Relaxed structures from a DFT study of gaseous PtOCl; name: chlorooxoplatinum

They can include metastable forms and fragments. An ion may have rearranged or come apart. Learned potentials proposed many of the starting structures.

The neutral form of PtOCl (1 Cl, 1 O and 1 Pt atoms, doublet), relaxed in ωB97X-D3(BJ):
3
pbc="F F F"
Pt 0.129 -0.363 0.02
O 1.683 0.019 0.631
Cl -1.812 0.344 -0.651

The cation of PtOCl (1 Cl, 1 O and 1 Pt atoms, charge +1, triplet), relaxed in ωB97X-D3(BJ):
3
pbc="F F F"
Pt 0.07 -0.675 0.018
O 1.492 0.087 0.538
Cl -1.562 0.588 -0.556

The anion of PtOCl (1 Cl, 1 O and 1 Pt atoms, charge -1, triplet), relaxed in ωB97X-D3(BJ):
3
pbc="F F F"
Pt 0.16 -0.002 0.06
O 1.82 -0.014 0.688
Cl -1.98 0.016 -0.748
